Relaxed surfaces of KBiO3 (Fd-3m)

Miller indices refer to the conventional cell with roughly a = 10.9 Å. A slab's termination, or an adsorbate's site, needn't be the most stable one. Unless it was free, the lattice is the bulk crystal's, which may come from another functional.

A (211) slab (20 Bi, 20 K and 60 O atoms), relaxed in r2SCAN with the first 32 atoms held:
100
Lattice="7.7682 0 0 0 19.0281 0 0 0 26.3254" pbc="T T F"
O 4.271 4.28 11.367
O 7.381 4.28 11.367
O 4.271 18.551 11.367
O 7.381 18.551 11.367
O 1.942 5.866 11.818
O 1.942 10.623 11.818
K 1.942 3.171 12.265
Bi 5.826 3.171 12.265
Bi 1.942 12.685 12.265
K 5.826 12.685 12.265
O 1.942 0.477 12.712
O 1.942 14.748 12.712
O 4.271 2.062 13.163
O 7.381 2.062 13.163
O 4.271 6.819 13.163
O 7.381 6.819 13.163
Bi 0 0 13.386
Bi 3.884 0 13.386
K 0 9.514 13.386
K 3.884 9.514 13.386
O 0.387 12.209 13.61
O 3.497 12.209 13.61
O 0.387 16.966 13.61
O 3.497 16.966 13.61
O 5.826 4.28 14.06
O 5.826 18.551 14.06
K 1.942 6.343 14.507
Bi 5.826 6.343 14.507
Bi 1.942 15.857 14.507
K 5.826 15.857 14.507
O 5.826 8.405 14.954
O 5.826 13.162 14.954
K 1.62 15.432 7.194
Bi 5.603 16.058 7.842
Bi 1.93 6.343 7.856
K 5.842 6.728 8.012
O 1.658 13.018 8.054
O 7.075 14.547 8.126
O 1.842 8.321 8.171
O 3.888 15.085 8.379
O 4.283 0.302 8.662
O 7.42 0.384 8.694
Bi 3.739 12.723 8.796
K 3.94 2.89 9.046
K 7.696 2.933 9.048
O 0.349 5.738 9.043
O 3.536 5.764 9.025
Bi 7.688 12.697 9.04
O 3.419 10.602 9.119
O 0.294 10.631 9.17
O 5.805 12.218 9.589
O 5.906 16.821 9.695
K 5.749 9.562 9.942
Bi 5.847 19.014 9.929
Bi 1.903 9.525 9.953
K 1.959 18.866 10.028
O 5.818 2.106 10.498
O 5.826 6.81 10.489
O 3.462 8.321 10.813
O 0.363 8.353 10.829
O 3.397 13.186 10.815
O 0.37 13.299 10.944
K 3.832 15.906 11.111
Bi 3.889 6.315 11.164
Bi 7.76 6.315 11.169
K 0.087 15.96 11.176
O 0.46 0.508 15.398
O 3.429 0.501 15.396
O 0.375 14.767 15.444
O 3.509 14.769 15.446
K 4.092 3.078 15.628
Bi 0.01 12.729 15.604
Bi 3.871 12.732 15.604
K 7.676 3.121 15.681
O 7.398 5.889 15.822
O 4.312 5.921 15.907
O 4.254 10.69 16.003
O 7.372 10.689 15.992
O 1.942 16.816 16.327
O 1.94 12.342 16.379
Bi 5.811 9.484 16.7
K 5.832 0.122 16.825
Bi 1.944 18.826 16.813
O 2.073 3.822 16.952
O 1.906 7.162 17.261
K 1.938 9.893 17.519
O 4.67 13.297 17.656
O 6.98 13.295 17.657
Bi 0.011 6.5 17.763
O 4.32 8.525 17.76
O 7.304 8.581 17.803
Bi 3.944 6.448 17.91
O 5.824 12.563 17.948
K 0.116 15.912 17.923
K 3.775 15.919 17.921
O 0.362 18.548 18.023
O 3.527 18.555 18.022
O 2.043 4.236 18.257
O 5.969 5.969 18.537
O 0.767 4.563 18.643
